Relaxed point defects in GaAl7N8 (Cm)

Each is one defect in a periodic cell, named by the atoms that it adds and removes. Nearby atoms may have rearranged, and its site needn't be the most stable one. Unless it was free, the lattice is the bulk crystal's, which may come from another functional.

Ti in place of one Al atom (Al27Ga4N32Ti, charge -1, atomic moments summing to 1.6 μB), loosely relaxed in r2SCAN:
64
Lattice="-5.009 -6.2308 -5.3956 5.009 -6.2308 5.3956 -5.0095 -6.2308 5.397" pbc="T T T"
Al -5.014 -7.828 -2.724
Al -7.536 -9.382 -1.819
N -4.373 -9.355 -1.834
Al -2.487 -9.328 -1.802
N -4.484 -6.231 -1.801
Al -2.54 -6.23 -1.81
Al -2.487 -3.133 -1.803
N -1.968 -12.462 0.003
Ga -0.015 -12.461 0.005
N -6.977 -9.336 -0.005
Ga -5.024 -9.332 -0.008
N -1.898 -9.318 -0.025
N -1.974 -6.23 -0.007
N -1.897 -3.142 -0.026
Al -5.007 -6.231 0.05
Al -7.504 -10.907 0.896
N -4.41 -10.927 0.907
Al -2.517 -10.865 0.871
N 0.631 -10.872 0.9
N -4.378 -7.77 0.934
Al -2.492 -7.788 0.909
N 0.597 -7.823 0.931
Al -2.491 -4.672 0.909
N 0.598 -4.638 0.931
N 0.631 -1.589 0.9
N -1.853 -14.23 2.576
N -1.853 -10.691 2.575
N -6.92 -14.01 2.69
Al -4.997 -14.004 2.703
N -6.92 -10.913 2.689
Al -4.997 -10.919 2.703
Al -0.005 -10.864 2.672
Al -5.016 -7.789 2.703
N -1.898 -7.757 2.706
Al -0.004 -7.786 2.707
N -1.898 -4.705 2.707
Al -0.004 -4.675 2.707
N -4.426 -15.582 3.594
N -4.442 -12.462 3.55
Ti -2.217 -12.46 3.593
N -4.426 -9.34 3.594
Al -2.526 -9.31 3.578
N 0.636 -9.337 3.561
N -4.396 -6.231 3.559
Al -2.501 -6.231 3.601
N 0.598 -6.231 3.596
Al 2.499 -6.23 3.592
Al -5.008 -15.573 5.393
Ga -5.005 -12.461 5.366
Al -5.007 -9.35 5.393
N -1.967 -9.354 5.392
Ga -0.014 -9.361 5.388
N -1.898 -6.23 5.394
Al 0.007 -6.23 5.396
N -1.853 -12.462 5.642
Al -2.519 -14.023 6.346
Al -2.518 -10.9 6.345
N 0.632 -10.922 6.329
Al -2.494 -7.784 6.293
N 0.599 -7.765 6.301
Al 2.492 -7.827 6.268
N -1.9 -14.034 8.133
N -1.9 -10.888 8.133
Al -0.007 -10.903 8.098

Ti in place of one Al atom (Al27Ga4N32Ti, charge -3, atomic moments summing to 1.3 μB), loosely relaxed in r2SCAN:
64
Lattice="-5.009 -6.2308 -5.3956 5.009 -6.2308 5.3956 -5.0095 -6.2308 5.397" pbc="T T T"
Al -4.98 -7.81 -2.676
N -4.32 -9.332 -1.828
Al -2.43 -9.342 -1.767
N -4.406 -6.254 -1.781
Al -2.516 -6.236 -1.774
Al -2.482 -3.093 -1.764
N -1.737 -9.322 -0.022
Al -4.993 -6.283 0.005
N -1.978 -6.237 0.025
Ga -0.041 -6.193 0.002
N -1.908 -3.096 0.04
Al -0.004 -3.116 0
Al -5.008 -12.339 0.064
Ga -5.006 -9.585 0.122
Ti -7.146 -10.785 0.836
Al -2.189 -10.909 0.92
N -4.348 -7.785 0.904
Al -2.457 -7.847 0.885
Al -2.514 -4.673 0.897
N 0.596 -4.618 0.941
N 0.623 -1.621 0.93
N -3.983 -11.067 1.032
N 0.525 -10.924 0.952
N 0.52 -7.678 1.021
Al -4.993 -10.911 2.612
N -6.917 -13.994 2.692
Al -5.03 -13.978 2.657
N -1.876 -13.998 2.674
Al 0.075 -10.906 2.726
Al -5.006 -7.832 2.652
N -1.913 -7.826 2.698
N -1.911 -4.661 2.687
N -1.798 -10.9 2.794
Al -0.029 -7.752 2.76
Al 0.002 -4.641 2.761
N -6.885 -10.9 2.92
N -4.513 -15.579 3.418
Al -2.61 -15.54 3.494
N -4.385 -6.246 3.502
N -4.374 -12.469 3.583
Al -2.479 -12.457 3.605
N -4.405 -9.353 3.608
Al -2.506 -9.368 3.603
N 0.638 -9.315 3.579
Al -2.499 -6.258 3.556
N 0.603 -6.203 3.633
Al 2.496 -6.227 3.61
N -2.715 -15.37 5.264
N -1.902 -6.408 5.287
N 3.16 -6.277 5.346
Al -4.694 -15.539 5.38
N -1.893 -12.444 5.419
N -1.956 -9.376 5.412
Ga -0.006 -9.332 5.405
Ga -4.924 -6.249 5.378
Al -2.603 -13.938 6.324
N 0.607 -10.956 6.282
Al -2.523 -10.909 6.313
Al -2.509 -7.812 6.296
N 0.621 -7.738 6.291
Al 2.51 -7.744 6.289
N -1.906 -14.008 8.093
N -1.915 -10.924 8.089
Al -0.029 -10.929 8.051

Ti in place of one Al atom (Al27Ga4N32Ti, charge -2, atomic moments summing to 0.8 μB), loosely relaxed in r2SCAN:
64
Lattice="-5.009 -6.2308 -5.3956 5.009 -6.2308 5.3956 -5.0095 -6.2308 5.397" pbc="T T T"
Al -4.97 -7.808 -2.679
N -4.318 -9.339 -1.83
Al -2.428 -9.346 -1.77
N -4.403 -6.245 -1.788
Al -2.508 -6.229 -1.796
Al -2.464 -3.115 -1.789
Al -4.944 -12.443 0.015
N -1.788 -9.346 0
Al -4.982 -6.281 0.005
N -1.975 -6.231 0.008
Ga -0.041 -6.193 0.014
N -1.893 -3.114 0.019
Ga -5.028 -9.518 0.087
Ti -7.206 -10.696 0.789
Al -2.324 -10.917 0.922
N -4.343 -7.783 0.915
Al -2.453 -7.834 0.895
Al -2.507 -4.679 0.9
N 0.608 -4.616 0.935
N 0.633 -1.602 0.925
N -4.153 -11.101 1.039
N 0.544 -10.915 0.952
N 0.507 -7.688 1.016
N -6.91 -13.995 2.695
Al -5.025 -13.998 2.667
N -1.868 -14.01 2.672
Al -4.932 -10.918 2.717
Al 0.045 -10.91 2.71
Al -4.991 -7.815 2.667
N -1.906 -7.808 2.718
N -1.903 -4.66 2.695
Al 0.013 -4.643 2.743
N -6.828 -10.914 2.823
N -1.843 -10.903 2.767
Al -0.022 -7.769 2.754
N -4.524 -15.589 3.434
Al -2.62 -15.54 3.481
N -4.373 -6.243 3.534
N -4.361 -12.494 3.601
Al -2.466 -12.473 3.611
Al -2.492 -9.355 3.61
N -4.39 -9.344 3.617
N 0.65 -9.337 3.57
Al -2.482 -6.24 3.588
N 0.615 -6.214 3.613
Al 2.51 -6.235 3.598
N -2.747 -15.346 5.254
N -1.837 -6.33 5.349
Al -4.74 -15.545 5.384
N -1.884 -12.438 5.417
N -1.943 -9.355 5.412
Ga 0.007 -9.359 5.402
Al -4.998 -9.336 5.406
N 3.117 -6.265 5.361
Ga -4.956 -6.228 5.396
Al -2.613 -13.915 6.326
N 0.616 -10.965 6.293
Al -2.511 -10.897 6.31
Al -2.493 -7.787 6.303
N 0.638 -7.776 6.3
Al 2.526 -7.772 6.286
N -1.894 -14.017 8.087
N -1.91 -10.929 8.089
Al -0.025 -10.938 8.058

Ti in place of one Al atom (Al27Ga4N32Ti, atomic moments summing to 0.9 μB), loosely relaxed in r2SCAN:
64
Lattice="-5.009 -6.2308 -5.3956 5.009 -6.2308 5.3956 -5.0095 -6.2308 5.397" pbc="T T T"
Al -4.993 -7.824 -2.72
Al -7.538 -9.39 -1.804
N -4.38 -9.356 -1.839
Al -2.489 -9.34 -1.805
N -4.481 -6.23 -1.811
Al -2.539 -6.23 -1.811
Al -2.49 -3.12 -1.804
N -1.967 -12.462 0.01
N -6.975 -9.343 -0.003
Ga -5.021 -9.339 -0.008
N -1.902 -9.326 -0.016
Al -4.991 -6.23 0.033
N -1.976 -6.23 -0.012
N -1.901 -3.133 -0.015
Al -7.514 -10.909 0.896
N -4.407 -10.93 0.911
Al -2.518 -10.871 0.868
N 0.614 -10.87 0.904
N -4.388 -7.766 0.925
Al -2.499 -7.786 0.905
N 0.604 -7.817 0.92
Al -2.498 -4.673 0.905
N 0.606 -4.643 0.921
N 0.616 -1.59 0.904
N -1.873 -14.152 2.641
N -1.876 -10.769 2.636
N -6.929 -14.011 2.692
Al -5.022 -14.02 2.688
N -6.931 -10.91 2.692
Al -5.026 -10.9 2.688
Al 0.017 -10.868 2.677
Al -5.015 -7.786 2.699
N -1.899 -7.768 2.699
Al -0.002 -7.781 2.7
N -1.898 -4.691 2.699
Al -0.001 -4.678 2.7
N -4.445 -12.459 3.537
Ti -2.372 -12.456 3.545
N -4.428 -15.578 3.592
N -4.427 -9.343 3.591
Al -2.529 -9.299 3.592
N 0.628 -9.335 3.556
N -4.393 -6.23 3.556
Al -2.497 -6.229 3.594
N 0.594 -6.23 3.595
Al 2.495 -6.23 3.594
Al -5.009 -15.57 5.391
Ga -5.017 -12.459 5.382
Al -5.008 -9.352 5.391
Ga -0.011 -9.352 5.388
N -1.965 -9.349 5.392
N -1.904 -6.23 5.393
Al 0.002 -6.231 5.392
Ga 4.997 -6.231 5.39
N -1.864 -12.464 5.523
Al -2.513 -14.021 6.326
Al -2.511 -10.903 6.325
N 0.622 -10.925 6.321
Al -2.504 -7.783 6.292
N 0.604 -7.762 6.307
Al 2.493 -7.82 6.269
N -1.901 -14.021 8.116
N -1.9 -10.901 8.115
Al -0.005 -10.905 8.094

Ti in place of one Al atom (Al27Ga4N32Ti, charge +1), loosely relaxed in r2SCAN:
64
Lattice="-5.009 -6.2308 -5.3956 5.009 -6.2308 5.3956 -5.0095 -6.2308 5.397" pbc="T T T"
Al -5.01 -7.788 -2.693
Al -2.485 -9.351 -1.804
N -4.384 -9.344 -1.84
Al -2.522 -6.257 -1.774
N -4.418 -6.229 -1.797
N -1.962 -12.458 -0.002
N -6.959 -9.305 -0.021
Ga -4.974 -9.33 -0.01
N -1.907 -9.348 0.003
Al -5.004 -6.226 0.008
N -1.957 -6.232 0.01
Ga -0.006 -6.225 0.002
N -1.9 -3.111 0.013
Al 0.005 -3.121 0.006
Ga -0.02 -0.032 -0.022
Ti -7.481 -10.905 0.905
N -4.421 -10.934 0.923
Al -2.509 -10.9 0.907
N 0.607 -10.874 0.922
N -4.396 -7.755 0.924
Al -2.5 -7.793 0.909
N 0.612 -7.818 0.923
Al -2.502 -4.668 0.907
N 0.614 -4.642 0.924
N 0.613 -1.588 0.924
N -6.908 -14.013 2.704
Al -5.007 -14.014 2.702
N -1.897 -14.016 2.7
N -6.896 -10.905 2.748
Al -4.971 -10.905 2.722
N -1.904 -10.898 2.7
Al -0.014 -10.9 2.733
Al -5.008 -7.787 2.701
N -1.897 -7.799 2.698
Al 0.001 -7.791 2.702
N -1.898 -4.668 2.705
Al 0.004 -4.671 2.7
N -4.42 -15.575 3.596
Al -2.523 -15.568 3.555
N -4.383 -12.464 3.563
Al -2.487 -12.462 3.599
N -4.419 -9.342 3.6
Al -2.513 -9.343 3.595
N 0.624 -9.345 3.562
Al 2.512 -9.316 3.625
N -4.383 -6.23 3.557
Al -2.494 -6.24 3.559
N 0.593 -6.231 3.592
Al 2.497 -6.223 3.587
Al -5.019 -15.551 5.384
N -1.9 -12.454 5.398
N -1.956 -9.354 5.393
Ga -0.006 -9.349 5.402
N -1.888 -6.272 5.377
Al 0.043 -6.247 5.389
Al -2.512 -13.976 6.316
Al -2.504 -10.907 6.304
N 0.615 -10.934 6.32
Al -2.509 -7.823 6.314
N 0.615 -7.76 6.32
Al 2.508 -7.789 6.306
N -1.899 -14.014 8.1
N -1.897 -10.907 8.097
Al -0.001 -10.904 8.095

Be in place of one Al atom (Al27BeGa4N32, charge +1), loosely relaxed in r2SCAN:
64
Lattice="-5.009 -6.2308 -5.3956 5.009 -6.2308 5.3956 -5.0095 -6.2308 5.397" pbc="T T T"
Al -5.023 -7.795 -2.664
Al -2.442 -3.171 -1.897
Al -7.522 -9.364 -1.783
N -4.387 -9.366 -1.833
Al -2.495 -9.357 -1.784
N -4.458 -6.227 -1.813
Al -2.555 -6.225 -1.814
Ga -0.083 -0.178 -0.058
Al -5.031 -12.454 0.004
N -1.959 -12.464 0.008
N -6.964 -12.424 0.037
Ga -5.006 -9.352 0.004
N -6.96 -9.336 0.014
N -1.893 -9.348 0.021
Al -5.007 -6.243 -0.023
N -1.978 -6.227 -0.013
N -1.957 -3.119 -0.046
Al -0.021 -3.134 -0.023
Al -0.004 -9.245 0.076
N -4.37 -10.947 0.905
Al -2.474 -10.896 0.943
N -4.392 -7.754 0.925
Al -2.506 -7.784 0.903
N 0.624 -7.691 0.855
Al -2.501 -4.68 0.901
N 0.597 -4.617 0.919
N 0.604 -1.604 0.937
Al -7.463 -10.848 1.007
N 0.701 -10.435 1.445
Al -0.01 -7.799 2.585
N -1.914 -14.056 2.694
N -6.916 -14.03 2.711
Al -5.019 -14.028 2.744
N -6.801 -10.956 2.731
Al -4.94 -10.928 2.694
N -1.876 -10.936 2.719
Al -4.999 -7.809 2.689
N -1.895 -7.798 2.705
N -1.906 -4.68 2.701
Al -0.005 -4.687 2.702
Be -0.16 -11.087 2.8
N 0.711 -9.566 2.93
N -4.353 -12.481 3.539
Al -2.467 -12.476 3.594
Al -2.483 -9.378 3.568
N -4.394 -9.348 3.596
N 0.574 -6.293 3.597
N -4.382 -6.229 3.595
Al -2.474 -6.233 3.608
Al 2.477 -6.249 3.579
N -4.428 -15.606 3.656
Ga -5.039 -12.405 5.341
N -1.893 -12.448 5.4
N -1.959 -9.341 5.389
Ga -0.083 -9.394 5.569
Al -2.501 -13.987 6.288
N 0.61 -10.955 6.339
Al -2.525 -10.925 6.302
Al -2.51 -7.769 6.322
N 0.592 -7.779 6.3
Al 2.489 -7.816 6.308
N -1.887 -14.017 8.091
N -1.914 -10.92 8.102
Al -0.02 -10.912 8.138

Be in place of one Al atom (Al27BeGa4N32, atomic moments summing to 0.7 μB), loosely relaxed in r2SCAN:
64
Lattice="-5.009 -6.2308 -5.3956 5.009 -6.2308 5.3956 -5.0095 -6.2308 5.397" pbc="T T T"
Al -5.004 -7.767 -2.693
N -4.39 -9.344 -1.835
Al -2.49 -9.347 -1.795
N -4.457 -6.184 -1.827
Al -2.549 -6.216 -1.815
Al -2.521 -3.142 -1.809
N -6.92 -12.461 0.013
Ga -0.001 -12.449 0.035
N -6.98 -9.362 0.012
Ga -5.013 -9.35 0.002
Al 0.007 -9.367 0.034
N -1.905 -9.345 0.006
N -1.97 -6.233 -0.01
N -1.913 -3.123 -0.005
Al -7.547 -10.918 0.931
N -4.384 -10.939 0.926
Al -2.462 -10.906 0.909
N -4.407 -7.754 0.918
Al -2.507 -7.794 0.904
N 0.611 -7.818 0.917
Al -2.506 -4.674 0.91
N 0.605 -4.649 0.921
N 0.609 -1.6 0.92
N 0.571 -10.879 0.998
N -6.915 -14.01 2.71
Al -5.003 -14.027 2.706
N -1.903 -14.038 2.703
N -6.897 -10.913 2.703
Al -4.995 -10.909 2.702
N -1.892 -10.906 2.704
Be 0.058 -10.904 2.699
Al -5.006 -7.791 2.706
N -1.903 -7.791 2.7
Al 0.003 -7.824 2.697
N -1.901 -4.676 2.705
Al 0.001 -4.678 2.705
N 0.579 -9.414 3.52
N -4.424 -15.585 3.612
Al -2.516 -15.587 3.597
N -4.372 -12.463 3.555
Al -2.447 -12.466 3.597
N -4.406 -9.355 3.595
Al -2.477 -9.354 3.592
N -4.394 -6.236 3.575
Al -2.493 -6.235 3.601
N 0.585 -6.248 3.598
Al 2.493 -6.24 3.594
Ga -5.013 -12.467 5.389
N -1.904 -12.467 5.409
Al 0.007 -12.445 5.375
Al -5.006 -9.352 5.396
N -1.963 -9.351 5.404
Ga -0.002 -9.373 5.361
Al 0.006 -6.239 5.401
N 3.045 -6.244 5.396
Al -2.502 -14.019 6.305
Al -2.504 -10.914 6.307
N 0.609 -10.937 6.328
Al -2.503 -7.79 6.307
N 0.602 -7.775 6.313
Al 2.502 -7.804 6.303
N -1.91 -14.032 8.106
N -1.906 -10.912 8.104
Al -0.001 -10.913 8.106

Be in place of one Al atom (Al55BeGa8N64, charge -1), relaxed in r2SCAN:
128
Lattice="-10.0185 -6.2308 0.0015 10.0185 -6.2308 -0.0015 -0.0005 -6.2308 10.7926" pbc="T T T"
Ga 0.002 -12.432 0.041
Ga -5.004 -9.35 0.007
Al 0.004 -9.369 0.04
N 3.048 -9.351 0.004
Ga 4.999 -9.351 0.007
N -1.906 -9.341 0.002
N -6.917 -6.225 0.01
Al -5.013 -6.228 0.008
N -1.955 -6.229 -0.001
Ga 0.001 -6.236 0.005
N 3.112 -6.231 0.004
Al 5.024 -6.227 0.007
N -1.9 -3.117 0.003
Al 0.007 -3.111 0.005
N 3.056 -3.115 -0.001
Al -2.461 -10.901 0.937
Al 2.462 -10.906 0.937
Al -7.515 -7.782 0.912
N -4.397 -7.754 0.926
Al -2.499 -7.794 0.911
N 0.617 -7.817 0.923
Al 2.505 -7.789 0.911
N 5.623 -7.759 0.925
Al 7.521 -7.789 0.91
N -4.388 -4.707 0.925
Al -2.498 -4.67 0.91
Al 2.512 -4.676 0.91
N 5.638 -4.705 0.924
N 0.618 -4.641 0.925
N 0.615 -1.594 0.921
N 0.587 -10.869 0.985
Al 0.007 -13.977 2.704
Al -4.99 -10.906 2.704
N -1.857 -10.898 2.703
Be -0.019 -10.892 2.7
N 3.133 -10.908 2.702
N -6.907 -7.777 2.705
Al -5.006 -7.786 2.709
N -1.899 -7.788 2.7
Al 0.004 -7.836 2.705
N 3.11 -7.792 2.705
Al 5.014 -7.787 2.707
N 8.121 -7.797 2.698
Al -5.005 -4.675 2.705
N -1.89 -4.669 2.702
Al 0.009 -4.671 2.705
N 3.118 -4.678 2.704
N 0.6 -9.401 3.53
Al -2.446 -12.437 3.582
N 0.569 -12.421 3.575
Al 2.449 -12.438 3.582
Al -2.475 -9.371 3.581
Al 2.478 -9.372 3.585
Al -7.496 -9.339 3.596
N -4.406 -9.346 3.599
N 5.609 -9.346 3.598
Al 7.512 -9.342 3.59
N -4.375 -6.231 3.562
Al -2.48 -6.234 3.595
N 0.592 -6.242 3.595
Al 2.496 -6.238 3.592
N 5.648 -6.232 3.56
N 0.626 -3.107 3.557
Ga 0 -15.569 5.392
N -1.906 -12.461 5.405
N 3.05 -12.459 5.39
Ga 5 -12.461 5.388
Al 0.007 -12.441 5.36
Ga 0.001 -9.365 5.352
N -6.91 -9.344 5.401
Al -4.997 -9.345 5.394
N -1.96 -9.345 5.4
N 3.102 -9.348 5.394
Al 5.007 -9.346 5.392
N 8.063 -9.345 5.394
N -1.901 -6.23 5.4
Al 0.007 -6.235 5.397
N 3.053 -6.231 5.395
Ga 5.012 -6.231 5.388
Al -2.498 -14.012 6.301
N 0.611 -13.978 6.316
Al 2.503 -14.017 6.299
Al -7.51 -10.9 6.304
N -4.396 -10.872 6.322
Al -2.497 -10.906 6.301
N 0.612 -10.935 6.326
Al 2.499 -10.901 6.299
N 5.623 -10.871 6.318
Al 7.518 -10.906 6.3
N -4.395 -7.819 6.322
Al -2.497 -7.789 6.302
N 0.611 -7.762 6.317
Al 2.502 -7.796 6.299
N 5.622 -7.822 6.32
N 0.614 -4.704 6.32
Al 0.002 -17.136 8.104
N -1.898 -14.014 8.099
Al 0.004 -14.019 8.098
N 3.111 -14.025 8.098
N -6.909 -10.9 8.101
Al -5.009 -10.902 8.099
N -1.899 -10.907 8.101
Al 0.003 -10.905 8.095
N 3.112 -10.9 8.098
Al 5.013 -10.901 8.096
N 8.119 -10.907 8.095
Al -5.006 -7.789 8.1
N -1.898 -7.786 8.1
Al 0.004 -7.784 8.098
N 3.11 -7.79 8.098
Al 5.01 -7.791 8.098
Al -2.483 -15.577 8.999
N 0.588 -15.579 9.005
Al 2.49 -15.579 8.998
Al -7.505 -12.46 9.003
N -4.42 -12.461 8.997
Al -2.513 -12.462 8.992
N 0.626 -12.462 8.958
Al 2.521 -12.462 8.994
N 5.602 -12.461 8.994
Al 7.511 -12.461 8.994
N -4.386 -9.347 8.961
Al -2.488 -9.346 8.996
N 0.592 -9.345 8.994
Al 2.496 -9.346 8.991
N 5.635 -9.346 8.957
N 0.621 -6.229 8.966
N 8.058 -12.465 10.789

Mg in place of one Al atom (Al27Ga4MgN32, charge +1), loosely relaxed in r2SCAN:
64
Lattice="-5.009 -6.2308 -5.3956 5.009 -6.2308 5.3956 -5.0095 -6.2308 5.397" pbc="T T T"
Al -4.998 -7.789 -2.693
N -4.388 -9.35 -1.835
Al -2.479 -9.352 -1.803
N -4.418 -6.236 -1.79
Al -2.5 -6.238 -1.776
Al -2.477 -3.12 -1.77
N -6.967 -9.233 -0.064
Ga -5.018 -9.354 -0.004
N -1.917 -9.351 -0.003
N -1.963 -6.251 0.031
Al -4.999 -6.235 0.008
Ga -0.005 -6.233 0.006
N -1.897 -3.109 0.031
Al 0.007 -3.123 0.009
Mg -7.441 -10.933 0.917
N -4.416 -10.941 0.922
Al -2.49 -10.9 0.91
N 0.469 -10.871 0.923
N -4.405 -7.77 0.923
Al -2.497 -7.81 0.91
N 0.61 -7.818 0.924
Al -2.491 -4.674 0.911
N 0.611 -4.648 0.924
N 0.615 -1.593 0.922
N -6.912 -14.019 2.707
Al -5.002 -14.019 2.701
N -1.893 -14.009 2.691
Al -4.999 -10.913 2.721
N -1.919 -10.906 2.712
Al 0.002 -10.908 2.723
Al -5 -7.797 2.706
N -1.899 -7.814 2.688
Al 0.01 -7.798 2.703
N -1.899 -4.674 2.708
Al 0.008 -4.678 2.702
N -6.874 -10.912 2.849
N -4.421 -15.577 3.591
Al -2.506 -15.565 3.572
N -4.381 -12.472 3.571
Al -2.476 -12.471 3.612
N -4.411 -9.347 3.607
Al -2.499 -9.348 3.604
N 0.62 -9.349 3.57
Al -2.47 -6.252 3.592
N -4.386 -6.238 3.559
N 0.603 -6.236 3.589
Al 2.51 -6.233 3.584
N -1.859 -6.353 5.334
Al -5.001 -15.564 5.387
N -1.896 -12.446 5.411
N -1.958 -9.37 5.407
Ga 0 -9.354 5.405
Al 0.008 -6.257 5.386
Ga -4.998 -6.246 5.391
N 3.036 -6.234 5.394
Al -2.496 -13.995 6.306
Al -2.5 -10.916 6.311
N 0.618 -10.94 6.32
Al -2.485 -7.799 6.295
N 0.622 -7.765 6.322
Al 2.518 -7.797 6.309
N -1.9 -14.022 8.106
N -1.896 -10.91 8.102
Al 0.013 -10.909 8.098

Mg in place of one Al atom (Al27Ga4MgN32, atomic moments summing to 0.7 μB), loosely relaxed in r2SCAN:
64
Lattice="-5.009 -6.2308 -5.3956 5.009 -6.2308 5.3956 -5.0095 -6.2308 5.397" pbc="T T T"
Al -4.997 -7.807 -2.679
N -4.383 -9.372 -1.839
Al -2.489 -9.354 -1.803
Al -2.524 -6.253 -1.794
Al -2.483 -3.122 -1.793
N -4.388 -6.343 -1.73
N -6.964 -9.348 -0.002
Ga -5.011 -9.347 -0.008
N -1.907 -9.348 -0.001
Al -5 -6.257 0.011
N -1.955 -6.236 0.011
Ga -0.005 -6.237 0.009
N -1.9 -3.122 0.013
Al 0.005 -3.119 0.015
N 0.644 -10.877 0.797
Al -7.516 -10.919 0.894
N -4.417 -10.938 0.919
Al -2.512 -10.903 0.895
N -4.397 -7.782 0.942
Al -2.504 -7.802 0.909
N 0.606 -7.827 0.924
Al -2.508 -4.676 0.909
N 0.612 -4.648 0.923
N 0.608 -1.59 0.925
N -6.903 -14.026 2.701
Al -5.008 -14.022 2.703
N -1.898 -14.029 2.705
N -6.921 -10.919 2.703
Al -5.007 -10.914 2.707
N -2.05 -10.899 2.707
Mg 0.023 -10.919 2.7
Al -5.01 -7.796 2.705
N -1.902 -7.796 2.704
Al 0.001 -7.775 2.707
N -1.903 -4.675 2.703
Al -0.003 -4.675 2.7
N -4.387 -6.246 3.542
N -4.418 -15.572 3.578
Al -2.517 -15.583 3.591
N -4.4 -12.47 3.571
Al -2.494 -12.478 3.609
N -4.445 -9.348 3.611
Al -2.532 -9.339 3.602
N 0.654 -9.233 3.635
Al -2.492 -6.235 3.596
N 0.592 -6.215 3.593
Al 2.495 -6.235 3.59
Al -5.001 -15.585 5.382
N -1.907 -12.47 5.412
N -1.965 -9.349 5.405
Ga -0.006 -9.34 5.412
Ga -5.007 -6.233 5.383
N -1.894 -6.244 5.394
Al 0.009 -6.239 5.391
N 3.046 -6.237 5.393
Al -2.506 -14.025 6.306
Al -2.5 -10.916 6.309
N 0.607 -10.941 6.316
Al -2.504 -7.785 6.307
Al 2.512 -7.797 6.307
N 0.617 -7.745 6.333
N -1.901 -14.022 8.1
N -1.894 -10.914 8.101
Al 0.007 -10.911 8.097

Mg in place of one Al atom (Al55Ga8MgN64, charge -1), relaxed in r2SCAN:
128
Lattice="-10.0185 -6.2308 0.0015 10.0185 -6.2308 -0.0015 -0.0005 -6.2308 10.7926" pbc="T T T"
Al -0.001 -9.351 -0.001
Ga 5.009 -9.343 0
N -6.901 -6.231 0.002
Al -4.995 -6.231 0.002
N 3.101 -6.231 0.003
Al 5.013 -6.231 0.005
Ga 10.013 -6.231 0.005
Al -0.001 -3.111 -0.001
Ga 5.009 -3.119 0.001
Al -2.497 -10.887 0.91
N 0.629 -10.872 0.914
Al 2.512 -10.908 0.905
Al -7.506 -7.785 0.906
N -4.393 -7.757 0.926
Al -2.496 -7.793 0.909
N 0.607 -7.823 0.92
Al 2.5 -7.79 0.906
N 5.619 -7.757 0.918
Al 7.521 -7.805 0.909
N -4.394 -4.705 0.926
Al -2.495 -4.668 0.909
Al 2.5 -4.672 0.905
N 5.619 -4.705 0.918
N 0.607 -4.639 0.92
N 0.629 -1.59 0.914
N -1.863 -10.788 2.637
N 8.156 -7.904 2.635
Al -0.014 -10.889 2.694
N 3.11 -10.912 2.701
N -6.908 -7.781 2.702
Al -5.008 -7.786 2.705
N -1.895 -7.772 2.703
Al 0.005 -7.79 2.706
N 3.094 -7.8 2.69
Al 5 -7.783 2.702
Al -5.008 -4.675 2.705
N -1.895 -4.689 2.703
Al 0.005 -4.671 2.706
N 3.094 -4.663 2.69
Al 5 -4.678 2.702
Al -0.013 -1.572 2.694
Mg -2.477 -12.462 3.599
N 0.576 -12.462 3.598
Al 2.478 -12.462 3.592
N 5.596 -9.353 3.596
Al 7.511 -9.351 3.578
Al -7.497 -9.345 3.598
N -4.422 -9.34 3.598
Al -2.507 -9.341 3.579
N 0.635 -9.343 3.567
Al 2.521 -9.348 3.596
N -4.383 -6.231 3.563
Al -2.486 -6.231 3.596
N 0.602 -6.231 3.6
Al 2.519 -6.231 3.591
N 5.501 -6.231 3.557
N 0.635 -3.119 3.567
Al -0.009 -12.462 5.415
N 3.052 -12.462 5.393
Ga -0.008 -9.352 5.393
N -6.906 -9.348 5.4
Al -4.997 -9.349 5.398
N -1.962 -9.345 5.397
N 3.113 -9.345 5.399
Al 5.022 -9.343 5.397
N 8.057 -9.348 5.395
Ga 10.01 -9.34 5.392
Ga -5.015 -6.231 5.394
N -1.901 -6.231 5.399
Al 0.011 -6.231 5.398
N 3.035 -6.231 5.408
Ga 5.003 -6.231 5.387
N -1.863 -12.462 5.529
Al -2.496 -14.006 6.315
N 0.629 -13.995 6.326
Al 2.512 -14.026 6.302
Al -7.515 -10.901 6.304
N -4.397 -10.868 6.326
Al -2.496 -10.918 6.315
N 0.63 -10.929 6.326
Al 2.513 -10.898 6.302
N 5.625 -10.876 6.321
Al 7.521 -10.906 6.301
N -4.393 -7.817 6.322
Al -2.497 -7.787 6.302
N 0.61 -7.76 6.323
Al 2.503 -7.792 6.302
N 5.621 -7.824 6.324
N 0.61 -4.702 6.322
N -1.896 -14.026 8.115
Al 0 -14.021 8.096
N 3.115 -14.022 8.098
N -6.908 -10.9 8.099
Al -5.005 -10.902 8.096
N -1.896 -10.897 8.115
Al 0 -10.902 8.096
N 3.115 -10.901 8.098
Al 5.013 -10.903 8.098
N 8.118 -10.908 8.097
Al -5.005 -7.789 8.099
N -1.901 -7.784 8.099
Al 0 -7.786 8.098
N 3.111 -7.792 8.097
Al 5.013 -7.791 8.095
Al 0 -4.676 8.098
Al -2.489 -15.576 8.994
N 0.598 -15.581 8.992
Al 2.499 -15.578 8.989
Al -7.496 -12.462 8.995
N -4.416 -12.462 8.993
Al -2.509 -12.462 8.987
N 0.625 -12.462 8.955
Al 2.52 -12.462 8.993
N 5.603 -12.462 8.993
Al 7.508 -12.462 8.993
N -4.386 -9.345 8.956
Al -2.489 -9.347 8.994
N 0.597 -9.343 8.992
Al 2.499 -9.346 8.989
N 5.633 -9.348 8.955
N 0.627 -6.231 8.958
N -1.905 -15.568 10.778
N 3.054 -15.578 10.788
N -1.959 -12.461 10.79
Ga -0.009 -12.462 10.791
N 8.06 -12.462 10.789
N -1.904 -9.355 10.778
N 3.054 -9.346 10.788
